Relaxed crystal structures

LaMg2Zn4 (I4/mmm), relaxed in r2SCAN:
{"group": "I4/mmm", "cell": {"a": 6.964, "c": 5.577}, "sites": [["La", "2a", 0, 0, 0], ["Mg", "4d", 0, 0.5, 0.25], ["Zn", "8h", 0.313, 0.313, 0]]}

Mg2Zn (P63/mmc), relaxed in r2SCAN:
{"group": "P6_3/mmc", "cell": {"a": 3.122, "c": 13.848}, "sites": [["Zn", "2c", "1/3", "2/3", 0.25], ["Mg", "4f", "1/3", "2/3", 0.5934]]}

Mg2Zn (Ibam), relaxed in r2SCAN:
{"group": "Ibam", "cell": {"a": 6.521, "b": 6.822, "c": 5.202}, "sites": [["Mg", "8j", 0.1572, 0.3352, 0], ["Zn", "4a", 0, 0, 0.25]]}

MgTaZn6 (Fm-3m), relaxed in r2SCAN:
{"group": "Fm-3m", "cell": {"a": 7.851}, "sites": [["Ta", "4a", 0, 0, 0], ["Mg", "4b", 0.5, 0.5, 0.5], ["Zn", "24d", 0, 0.25, 0.25]]}

Mg2Zn (P-3), relaxed in r2SCAN:
{"group": "P-3", "cell": {"a": 5.319, "c": 16.469}, "sites": [["Zn", "1a", 0, 0, 0], ["Mg", "2d", "1/3", "2/3", 0.0311], ["Zn", "6g", 0.8268, 0.6626, 0.1247], ["Mg", "2d", "1/3", "2/3", 0.2227], ["Mg", "2d", "2/3", "1/3", 0.2687], ["Mg", "2c", 0, 0, 0.2686], ["Mg", "6g", 0.3327, 0.9951, 0.4198]]}

Mg12Zn7Al2 (P-3), relaxed in r2SCAN:
{"group": "P-3", "cell": {"a": 5.288, "c": 16.085}, "sites": [["Zn", "1a", 0, 0, 0], ["Mg", "2d", "1/3", "2/3", 0.0335], ["Zn", "6g", 0.8288, 0.6625, 0.1275], ["Mg", "2d", "1/3", "2/3", 0.2298], ["Mg", "2d", "2/3", "1/3", 0.2714], ["Al", "2c", 0, 0, 0.2679], ["Mg", "6g", 0.3277, 0.993, 0.4185]]}

Mg4Zn7Al10 (P-3), relaxed in r2SCAN:
{"group": "P-3", "cell": {"a": 5.058, "c": 15.443}, "sites": [["Zn", "1a", 0, 0, 0], ["Mg", "2d", "1/3", "2/3", 0.037], ["Zn", "6g", 0.8385, 0.6636, 0.1378], ["Mg", "2d", "1/3", "2/3", 0.249], ["Al", "2d", "2/3", "1/3", 0.2862], ["Al", "2c", 0, 0, 0.2856], ["Al", "6g", 0.3314, 0.9922, 0.4271]]}

Mg12Cu2Zn7 (P-3), relaxed in r2SCAN:
{"group": "P-3", "cell": {"a": 5.211, "c": 15.841}, "sites": [["Zn", "1a", 0, 0, 0], ["Mg", "2d", "1/3", "2/3", 0.0328], ["Zn", "6g", 0.8312, 0.6673, 0.1318], ["Mg", "2d", "1/3", "2/3", 0.2351], ["Mg", "2d", "2/3", "1/3", 0.2732], ["Cu", "2c", 0, 0, 0.2695], ["Mg", "6g", 0.3204, 0.9904, 0.4166]]}

Mg12Zn7Al2 (P3), relaxed in r2SCAN:
{"group": "P3", "cell": {"a": 5.276, "c": 32.215}, "sites": [["Al", "1a", 0, 0, 0], ["Mg", "1b", "1/3", "2/3", 0.0161], ["Zn", "3d", 0.8296, 0.6576, 0.0654], ["Mg", "1b", "1/3", "2/3", 0.113], ["Zn", "1a", 0, 0, 0.1292], ["Mg", "1c", "2/3", "1/3", 0.1459], ["Zn", "3d", 0.1672, 0.3369, 0.1932], ["Mg", "1c", "2/3", "1/3", 0.2441], ["Al", "1a", 0, 0, 0.264], ["Mg", "1b", "1/3", "2/3", 0.2651], ["Mg", "3d", 0.334, 0.0027, 0.3395], ["Mg", "1a", 0, 0, 0.4189], ["Al", "1b", "1/3", "2/3", 0.4194], ["Mg", "1c", "2/3", "1/3", 0.4186], ["Mg", "3d", 0.3335, 0.9961, 0.4981], ["Mg", "1a", 0, 0, 0.5798], ["Mg", "1b", "1/3", "2/3", 0.58], ["Mg", "1c", "2/3", "1/3", 0.5798], ["Mg", "3d", 0.3263, 0.9923, 0.6612], ["Mg", "1c", "2/3", "1/3", 0.7351], ["Al", "1a", 0, 0, 0.7364], ["Mg", "1b", "1/3", "2/3", 0.7559], ["Zn", "3d", 0.8298, 0.6628, 0.8069], ["Mg", "1b", "1/3", "2/3", 0.8541], ["Zn", "1a", 0, 0, 0.8707], ["Mg", "1c", "2/3", "1/3", 0.8871], ["Zn", "3d", 0.1721, 0.3424, 0.9346], ["Mg", "1c", "2/3", "1/3", 0.9839]]}

Mg12Zn7Al2 (Cmmm), relaxed in r2SCAN:
{"group": "Cmmm", "cell": {"a": 5.183, "b": 8.912, "c": 16.83}, "sites": [["Zn", "2b", 0.5, 0, 0], ["Zn", "4e", 0.25, 0.25, 0], ["Zn", "8m", 0.25, 0.25, 0.3324], ["Al", "4l", 0, 0.5, 0.3326], ["Mg", "4k", 0, 0, 0.0827], ["Mg", "4k", 0, 0, 0.248], ["Mg", "4k", 0, 0, 0.4173], ["Mg", "8n", 0, 0.3331, 0.165], ["Mg", "4j", 0, 0.3334, 0.5]]}
